Relaxed crystal structures

SrMg(CO3)2 (R-3c), relaxed in r2SCAN:
{"group": "R-3c", "cell": {"a": 4.899, "c": 33.119}, "sites": [["Sr", "6a", 0, 0, 0.25], ["Mg", "6b", 0, 0, 0], ["C", "12c", 0, 0, 0.1303], ["O", "36f", 0.2273, 0.9406, 0.1295]]}
